Relaxed structures from a DFT study of B on Si's site at the Frank partial of interstitial type in Si (Fd-3m)

They can include metastable forms and reference structures, such as a clean host or a free molecule. Learned potentials proposed many of the starting structures, and made any amorphous part.

The defect in the dipole's cell (BSi623, charge -1), relaxed in r2SCAN:
624
Lattice="20.0514 -20.3168 -0.0005 20.2121 20.3168 -0.0013 0 0 15.3992" pbc="T T T"
Si 25.355 -12.388 0.02
Si 18.643 -9.771 0.017
Si 14.114 -9.172 0.003
Si 20.892 -9.015 0.039
Si 14.133 -6.779 0.042
Si 25.563 6.785 0.042
Si 18.796 9.025 0.039
Si 25.579 9.177 0.003
Si 21.045 9.772 0.018
Si 14.335 12.409 0.019
Si 25.374 -10.043 0.058
Si 27.658 -9.508 0.102
Si 27.66 -7.124 0.118
Si 20.921 -6.662 0.079
Si 29.924 -6.534 0.129
Si 23.201 -5.969 0.1
Si 16.367 -5.903 0.067
Si 23.248 -3.592 0.14
Si 16.382 -3.521 0.118
Si 11.798 -2.815 0.12
Si 18.66 -2.739 0.129
Si 21.036 2.751 0.129
Si 27.906 2.824 0.118
Si 23.315 3.531 0.118
Si 16.45 3.607 0.14
Si 23.328 5.912 0.067
Si 16.492 5.984 0.1
Si 9.774 6.567 0.131
Si 18.772 6.673 0.079
Si 12.038 7.15 0.119
Si 12.036 9.534 0.102
Si 14.32 10.065 0.059
Si 29.95 -4.133 0.171
Si 25.534 -2.881 0.167
Si 18.711 -0.366 0.193
Si 20.986 0.378 0.193
Si 14.163 2.897 0.168
Si 9.754 4.169 0.176
Si 25.531 -0.459 0.278
Si 14.173 0.474 0.28
Si 11.912 -0.295 0.426
Si 27.793 0.31 0.418
Si 8.3 -1.339 1.474
Si 33.7 1.161 1.509
Si 31.404 1.341 1.466
Si 6.013 -1.136 1.598
Si 33.731 -1.1 1.645
Si 19.714 -19.145 1.737
Si 35.842 -1.932 1.726
Si 5.95 1.126 1.656
Si 3.839 1.956 1.739
Si 37.768 1.973 1.704
Si 22.084 18.352 1.73
Si 19.937 19.161 1.745
Si 17.549 -16.004 1.827
Si 6.386 -4.77 1.84
Si 8.504 -3.636 1.84
Si 31.195 3.635 1.839
Si 33.321 4.747 1.81
Si 22.128 16.01 1.833
Si 24.114 -16.061 1.868
Si 19.744 -15.21 1.85
Si 13.085 -13.239 1.855
Si 26.44 -13.248 1.944
Si 19.748 -12.879 1.895
Si 15.259 -12.246 1.882
Si 21.982 -12.147 1.918
Si 15.271 -9.886 1.922
Si 10.809 -9.582 1.892
Si 17.498 -9.025 1.945
Si 10.855 -7.202 1.888
Si 33.331 -4.713 1.888
Si 35.627 -4.232 1.866
Si 6.358 4.742 1.897
Si 28.844 7.201 1.883
Si 22.193 9.032 1.946
Si 28.888 9.581 1.889
Si 24.423 9.887 1.925
Si 17.701 12.164 1.915
Si 24.43 12.245 1.887
Si 19.938 12.888 1.896
Si 26.614 13.22 1.866
Si 13.251 13.276 1.941
Si 19.933 15.219 1.851
Si 28.739 -10.432 2.03
Si 22.008 -9.811 1.96
Si 24.284 -9.179 1.985
Si 31.001 -7.479 2.038
Si 24.309 -6.815 2.021
Si 17.518 -6.662 1.987
Si 26.589 -6.193 2.047
Si 12.976 -6.037 1.971
Si 19.78 -5.884 2.007
Si 12.966 -3.599 2.035
Si 19.814 -3.519 2.049
Si 24.472 2.749 2.049
Si 19.882 3.531 2.049
Si 26.734 3.606 2.032
Si 19.914 5.895 2.007
Si 26.72 6.043 1.97
Si 13.105 6.213 2.047
Si 22.177 6.669 1.988
Si 15.385 6.833 2.022
Si 8.691 7.504 2.041
Si 15.407 9.197 1.985
Si 17.682 9.827 1.959
Si 10.954 10.457 2.03
Si 26.631 -3.785 2.082
Si 28.909 -3.136 2.133
Si 22.103 -2.786 2.068
Si 15.227 -2.738 2.05
Si 22.13 -0.409 2.124
Si 17.57 0.422 2.125
Si 17.594 2.8 2.068
Si 10.789 3.16 2.137
Si 13.068 3.804 2.083
Si 15.303 -0.341 2.178
Si 24.398 0.353 2.175
Si 28.825 -0.699 2.423
Si 10.875 0.72 2.426
Si 8.823 -0.067 3.336
Si 30.875 0.085 3.334
Si 5.034 -1.926 3.544
Si 34.639 1.926 3.509
Si 32.547 -1.577 3.572
Si 2.878 -1.158 3.646
Si 36.797 1.171 3.638
Si 7.147 1.597 3.577
Si 20.737 -18.345 3.669
Si 36.84 -1.141 3.655
Si 2.828 1.156 3.658
Si 34.507 4.215 3.745
Si 18.926 18.358 3.675
Si 20.823 -16.003 3.771
Si 23.04 -15.264 3.795
Si 16.46 -15.237 3.761
Si 16.426 -12.915 3.805
Si 23.074 -12.95 3.84
Si 18.638 -12.105 3.824
Si 11.958 -10.25 3.813
Si 9.708 -6.547 3.804
Si 5.181 -4.216 3.755
Si 9.727 -4.155 3.789
Si 32.253 -3.861 3.816
Si 7.441 3.883 3.82
Si 29.972 4.157 3.784
Si 29.99 6.546 3.801
Si 32.129 7.698 3.787
Si 27.742 10.242 3.816
Si 21.049 12.113 3.825
Si 27.785 12.608 3.795
Si 23.262 12.921 3.807
Si 16.614 12.966 3.839
Si 23.224 15.243 3.764
Si 16.642 15.28 3.793
Si 18.859 16.016 3.772
Si 25.354 -12.39 3.87
Si 25.372 -10.046 3.908
Si 18.647 -9.763 3.867
Si 14.115 -9.175 3.851
Si 20.895 -9.011 3.888
Si 14.133 -6.781 3.891
Si 20.923 -6.66 3.929
Si 23.202 -5.968 3.95
Si 16.367 -5.903 3.917
Si 23.328 5.911 3.917
Si 18.771 6.673 3.928
Si 25.564 6.784 3.892
Si 18.795 9.025 3.888
Si 25.58 9.177 3.852
Si 21.045 9.773 3.867
Si 14.32 10.066 3.907
Si 14.334 12.411 3.867
Si 27.656 -9.512 3.952
Si 27.656 -7.129 3.969
Si 29.919 -6.544 3.98
Si 29.941 -4.146 4.024
Si 23.248 -3.592 3.99
Si 16.382 -3.522 3.968
Si 25.534 -2.881 4.018
Si 11.798 -2.815 3.97
Si 18.661 -2.739 3.979
Si 18.712 -0.366 4.042
Si 20.989 0.378 4.042
Si 21.037 2.751 3.978
Si 27.899 2.824 3.969
Si 14.163 2.897 4.018
Si 23.316 3.531 3.967
Si 16.45 3.607 3.99
Si 9.754 4.168 4.027
Si 16.492 5.984 3.95
Si 9.774 6.567 3.981
Si 12.038 7.15 3.969
Si 12.036 9.534 3.952
Si 25.526 -0.459 4.13
Si 14.173 0.474 4.13
Si 11.912 -0.295 4.276
Si 27.787 0.308 4.275
Si 8.298 -1.339 5.323
Si 31.394 1.346 5.325
Si 6.01 -1.135 5.447
Si 33.739 -1.109 5.506
Si 5.94 1.126 5.505
Si 33.683 1.153 5.451
Si 19.735 -19.145 5.598
Si 35.848 -1.939 5.586
Si 3.827 1.955 5.588
Si 37.798 1.979 5.577
Si 22.085 18.351 5.58
Si 19.938 19.16 5.597
Si 24.111 -16.062 5.718
Si 17.554 -15.997 5.683
Si 19.749 -15.207 5.702
Si 13.081 -13.223 5.716
Si 19.75 -12.875 5.746
Si 15.261 -12.24 5.736
Si 10.813 -9.59 5.74
Si 10.857 -7.207 5.737
Si 6.385 -4.77 5.69
Si 33.331 -4.723 5.746
Si 35.627 -4.239 5.717
Si 8.503 -3.636 5.689
Si 31.19 3.642 5.688
Si 6.356 4.741 5.747
Si 33.311 4.768 5.685
Si 28.844 7.203 5.737
Si 28.888 9.582 5.74
Si 24.43 12.245 5.736
Si 19.938 12.887 5.746
Si 26.614 13.22 5.716
Si 19.935 15.218 5.702
Si 22.13 16.01 5.684
Si 26.438 -13.249 5.794
Si 21.984 -12.145 5.769
Si 15.271 -9.883 5.774
Si 22.009 -9.809 5.811
Si 24.284 -9.179 5.835
Si 17.499 -9.023 5.796
Si 17.518 -6.66 5.838
Si 12.977 -6.039 5.82
Si 26.72 6.043 5.82
Si 22.177 6.67 5.837
Si 22.193 9.032 5.796
Si 15.406 9.198 5.835
Si 17.683 9.824 5.811
Si 24.423 9.888 5.774
Si 17.703 12.16 5.768
Si 13.252 13.268 5.794
Si 28.738 -10.433 5.881
Si 31 -7.482 5.89
Si 24.309 -6.815 5.872
Si 26.589 -6.194 5.897
Si 19.781 -5.883 5.857
Si 26.629 -3.785 5.934
Si 12.967 -3.6 5.885
Si 19.815 -3.518 5.9
Si 22.104 -2.786 5.919
Si 15.227 -2.739 5.9
Si 24.471 2.749 5.9
Si 17.594 2.8 5.918
Si 19.883 3.531 5.899
Si 26.732 3.606 5.885
Si 13.068 3.804 5.933
Si 19.914 5.896 5.857
Si 13.105 6.213 5.897
Si 15.385 6.833 5.871
Si 8.691 7.503 5.891
Si 10.953 10.454 5.881
Si 28.907 -3.139 5.987
Si 22.13 -0.409 5.976
Si 15.303 -0.341 6.027
Si 17.57 0.422 5.974
Si 24.399 0.353 6.03
Si 10.789 3.159 5.986
Si 28.825 -0.702 6.279
Si 10.875 0.72 6.276
Si 8.822 -0.067 7.184
Si 30.875 0.082 7.194
Si 5.033 -1.926 7.394
Si 32.548 -1.578 7.431
Si 7.147 1.597 7.423
Si 34.637 1.924 7.441
Si 20.736 -18.345 7.537
Si 2.878 -1.157 7.497
Si 36.843 -1.141 7.513
Si 2.827 1.156 7.516
Si 36.798 1.172 7.494
Si 18.929 18.358 7.528
Si 20.823 -16.003 7.625
Si 23.04 -15.264 7.646
Si 16.461 -15.235 7.616
Si 5.181 -4.216 7.605
Si 9.727 -4.155 7.636
Si 29.972 4.156 7.639
Si 34.508 4.218 7.606
Si 27.785 12.607 7.645
Si 23.224 15.243 7.615
Si 16.643 15.279 7.646
Si 18.86 16.016 7.623
Si 16.426 -12.914 7.658
Si 23.074 -12.949 7.691
Si 25.354 -12.389 7.72
Si 18.639 -12.104 7.676
Si 11.957 -10.249 7.669
Si 18.647 -9.763 7.718
Si 14.115 -9.175 7.704
Si 20.896 -9.01 7.739
Si 14.133 -6.781 7.742
Si 9.708 -6.547 7.651
Si 32.254 -3.862 7.67
Si 7.441 3.883 7.668
Si 29.99 6.546 7.653
Si 25.564 6.785 7.742
Si 32.128 7.7 7.651
Si 18.795 9.026 7.74
Si 25.58 9.177 7.702
Si 21.045 9.773 7.717
Si 27.743 10.241 7.667
Si 21.049 12.114 7.675
Si 14.334 12.411 7.722
Si 23.262 12.921 7.657
Si 16.614 12.966 7.691
Si 25.372 -10.045 7.758
Si 27.656 -9.512 7.803
Si 27.656 -7.128 7.819
Si 20.923 -6.659 7.779
Si 29.92 -6.543 7.831
Si 23.203 -5.967 7.8
Si 16.367 -5.903 7.767
Si 23.249 -3.59 7.841
Si 16.382 -3.522 7.818
Si 11.799 -2.816 7.819
Si 18.66 -2.739 7.829
Si 21.036 2.751 7.828
Si 27.901 2.823 7.82
Si 23.315 3.531 7.818
Si 16.45 3.607 7.84
Si 23.328 5.912 7.766
Si 16.492 5.984 7.8
Si 9.774 6.566 7.831
Si 18.771 6.674 7.779
Si 12.038 7.15 7.819
Si 12.036 9.533 7.803
Si 14.32 10.066 7.759
Si 29.942 -4.145 7.878
Si 25.536 -2.878 7.869
Si 18.711 -0.366 7.892
Si 20.987 0.378 7.892
Si 14.163 2.897 7.867
Si 9.754 4.168 7.876
Si 25.533 -0.456 7.984
Si 14.173 0.474 7.979
Si 11.913 -0.295 8.125
Si 27.798 0.309 8.136
Si 8.3 -1.339 9.171
Si 31.41 1.335 9.188
Si 6.012 -1.136 9.297
Si 35.848 -1.933 9.443
Si 33.738 -1.105 9.364
Si 5.949 1.126 9.354
Si 33.698 1.159 9.395
Si 3.838 1.956 9.437
Si 37.77 1.976 9.447
Si 22.084 18.353 9.432
Si 19.714 -19.144 9.46
Si 17.551 -16 9.538
Si 6.386 -4.77 9.539
Si 8.504 -3.636 9.538
Si 31.195 3.63 9.537
Si 22.128 16.01 9.535
Si 19.936 19.161 9.452
Si 24.113 -16.061 9.568
Si 19.746 -15.208 9.554
Si 13.084 -13.235 9.575
Si 26.44 -13.248 9.644
Si 19.749 -12.877 9.598
Si 15.26 -12.244 9.59
Si 21.983 -12.145 9.619
Si 15.271 -9.885 9.626
Si 10.809 -9.583 9.59
Si 17.498 -9.024 9.647
Si 10.855 -7.203 9.586
Si 33.332 -4.713 9.604
Si 35.628 -4.233 9.567
Si 6.358 4.742 9.597
Si 33.318 4.752 9.553
Si 28.846 7.198 9.592
Si 22.193 9.032 9.645
Si 28.889 9.579 9.592
Si 24.423 9.887 9.624
Si 17.701 12.165 9.622
Si 24.43 12.245 9.586
Si 19.938 12.887 9.596
Si 26.614 13.22 9.565
Si 13.252 13.276 9.647
Si 19.933 15.219 9.554
Si 28.74 -10.432 9.731
Si 22.009 -9.809 9.661
Si 24.285 -9.177 9.686
Si 31.002 -7.48 9.741
Si 24.312 -6.812 9.722
Si 17.518 -6.661 9.688
Si 26.592 -6.188 9.748
Si 12.976 -6.038 9.67
Si 19.78 -5.883 9.707
Si 12.966 -3.599 9.735
Si 19.815 -3.519 9.749
Si 15.227 -2.738 9.75
Si 24.471 2.75 9.75
Si 19.882 3.531 9.749
Si 26.733 3.606 9.736
Si 19.914 5.895 9.707
Si 26.72 6.043 9.67
Si 13.105 6.213 9.747
Si 22.177 6.67 9.687
Si 15.385 6.833 9.721
Si 8.691 7.504 9.741
Si 15.407 9.197 9.686
Si 17.682 9.828 9.662
Si 10.954 10.456 9.731
Si 26.637 -3.778 9.784
Si 28.916 -3.126 9.84
Si 22.103 -2.786 9.768
Si 22.128 -0.409 9.825
Si 17.57 0.422 9.824
Si 17.594 2.8 9.768
Si 10.79 3.159 9.836
Si 13.068 3.804 9.783
Si 15.303 -0.341 9.877
Si 24.395 0.354 9.878
Si 28.861 -0.684 10.146
Si 10.876 0.72 10.125
Si 8.824 -0.068 11.034
Si 30.912 0.11 11.088
Si 5.036 -1.927 11.244
Si 32.578 -1.557 11.31
Si 2.881 -1.158 11.346
Si 7.15 1.597 11.274
Si 20.75 -18.345 11.379
Si 36.845 -1.134 11.371
Si 2.838 1.155 11.361
Si 36.742 1.178 11.36
Si 18.926 18.357 11.381
Si 20.827 -16.003 11.474
Si 16.442 -15.26 11.471
Si 23.043 -15.263 11.496
Si 16.419 -12.933 11.51
Si 23.076 -12.948 11.541
Si 18.632 -12.112 11.526
Si 11.954 -10.244 11.515
Si 9.707 -6.546 11.502
Si 5.182 -4.217 11.455
Si 9.727 -4.154 11.487
Si 32.265 -3.838 11.53
Si 34.537 1.829 11.491
Si 7.442 3.883 11.518
Si 29.987 4.135 11.497
Si 34.499 4.15 11.472
Si 29.993 6.531 11.507
Si 32.122 7.707 11.496
Si 27.742 10.243 11.516
Si 21.049 12.113 11.525
Si 27.785 12.608 11.494
Si 23.263 12.92 11.506
Si 16.612 12.976 11.544
Si 23.225 15.242 11.464
Si 16.637 15.293 11.504
Si 18.858 16.017 11.475
Si 25.355 -12.388 11.57
Si 25.374 -10.043 11.608
Si 18.644 -9.769 11.568
Si 14.114 -9.173 11.553
Si 20.893 -9.013 11.589
Si 14.133 -6.779 11.592
Si 20.922 -6.661 11.629
Si 23.202 -5.967 11.65
Si 16.367 -5.903 11.617
Si 23.328 5.912 11.616
Si 16.492 5.984 11.65
Si 18.772 6.673 11.629
Si 25.563 6.784 11.591
Si 18.795 9.025 11.589
Si 25.579 9.177 11.552
Si 21.045 9.772 11.567
Si 14.32 10.066 11.608
Si 14.334 12.41 11.571
Si 27.658 -9.508 11.652
Si 27.66 -7.124 11.669
Si 29.924 -6.536 11.68
Si 29.952 -4.136 11.727
Si 23.249 -3.59 11.69
Si 16.382 -3.521 11.668
Si 25.536 -2.877 11.718
Si 11.799 -2.815 11.669
Si 18.66 -2.739 11.678
Si 18.711 -0.366 11.742
Si 20.987 0.378 11.742
Si 21.036 2.751 11.678
Si 27.903 2.825 11.669
Si 14.163 2.897 11.717
Si 23.315 3.531 11.668
Si 16.45 3.607 11.69
Si 9.755 4.169 11.726
Si 9.774 6.567 11.681
Si 12.038 7.15 11.669
Si 12.036 9.534 11.652
Si 25.529 -0.455 11.83
Si 14.173 0.474 11.829
Si 11.913 -0.295 11.975
Si 27.79 0.318 11.974
Si 8.3 -1.339 13.022
Si 6.013 -1.136 13.147
Si 31.703 1.346 13.064
Si 33.755 -0.866 13.202
Si 5.949 1.126 13.205
B 33.696 1.115 13.154
Si 19.741 -19.149 13.299
Si 35.794 -1.892 13.286
Si 3.838 1.956 13.287
Si 37.803 1.961 13.278
Si 22.09 18.349 13.281
Si 19.944 19.158 13.298
Si 24.114 -16.061 13.418
Si 17.558 -16.014 13.383
Si 19.747 -15.21 13.402
Si 13.082 -13.209 13.418
Si 19.749 -12.879 13.446
Si 15.261 -12.238 13.436
Si 10.81 -9.583 13.44
Si 10.855 -7.203 13.437
Si 6.386 -4.77 13.389
Si 33.331 -4.721 13.447
Si 35.611 -4.2 13.415
Si 8.504 -3.636 13.389
Si 31.232 3.614 13.386
Si 6.359 4.742 13.447
Si 33.31 4.792 13.384
Si 28.843 7.201 13.436
Si 28.888 9.581 13.439
Si 24.43 12.245 13.436
Si 19.938 12.887 13.446
Si 26.614 13.22 13.415
Si 19.935 15.218 13.402
Si 22.131 16.008 13.384
Si 26.44 -13.248 13.494
Si 21.983 -12.145 13.468
Si 15.273 -9.881 13.474
Si 22.009 -9.81 13.51
Si 24.285 -9.177 13.535
Si 17.499 -9.023 13.496
Si 17.518 -6.66 13.537
Si 12.976 -6.037 13.52
Si 26.72 6.043 13.52
Si 22.177 6.67 13.537
Si 22.193 9.032 13.495
Si 15.407 9.197 13.535
Si 17.682 9.826 13.51
Si 24.423 9.887 13.474
Si 17.702 12.162 13.468
Si 13.252 13.271 13.494
Si 28.74 -10.431 13.58
Si 31.001 -7.479 13.589
Si 24.312 -6.812 13.571
Si 26.592 -6.188 13.597
Si 19.78 -5.883 13.557
Si 26.636 -3.778 13.632
Si 12.966 -3.599 13.585
Si 19.815 -3.519 13.599
Si 22.103 -2.786 13.618
Si 15.227 -2.738 13.6
Si 24.472 2.749 13.6
Si 17.594 2.8 13.618
Si 19.882 3.531 13.599
Si 26.733 3.606 13.584
Si 13.068 3.804 13.633
Si 19.914 5.895 13.557
Si 13.105 6.213 13.597
Si 15.385 6.833 13.571
Si 8.692 7.504 13.591
Si 10.954 10.457 13.58
Si 28.913 -3.12 13.682
Si 22.129 -0.409 13.675
Si 15.303 -0.341 13.727
Si 17.57 0.422 13.674
Si 24.396 0.353 13.727
Si 10.79 3.16 13.686
Si 28.845 -0.675 13.961
Si 10.876 0.72 13.975
Si 8.825 -0.068 14.885
Si 30.894 0.113 14.857
Si 34.537 1.824 14.859
Si 5.036 -1.927 15.094
Si 32.564 -1.551 15.088
Si 7.15 1.597 15.125
Si 20.752 -18.346 15.228
Si 2.882 -1.158 15.196
Si 36.845 -1.133 15.198
Si 2.839 1.155 15.213
Si 36.732 1.178 15.169
Si 18.926 18.358 15.225
Si 20.827 -16.003 15.322
Si 16.437 -15.266 15.305
Si 23.043 -15.263 15.345
Si 5.182 -4.217 15.305
Si 9.727 -4.154 15.337
Si 29.988 4.144 15.324
Si 34.5 4.123 15.267
Si 29.991 6.537 15.348
Si 32.121 7.71 15.344
Si 27.785 12.608 15.344
Si 23.226 15.242 15.315
Si 16.635 15.293 15.336
Si 18.857 16.017 15.321
Si 16.417 -12.938 15.353
Si 23.076 -12.949 15.39
Si 18.63 -12.115 15.373
Si 11.954 -10.242 15.368
Si 9.707 -6.546 15.352
Si 32.262 -3.834 15.355
Si 7.442 3.883 15.369
Si 27.742 10.243 15.365
Si 21.049 12.113 15.375
Si 23.263 12.92 15.357
Si 16.611 12.976 15.386
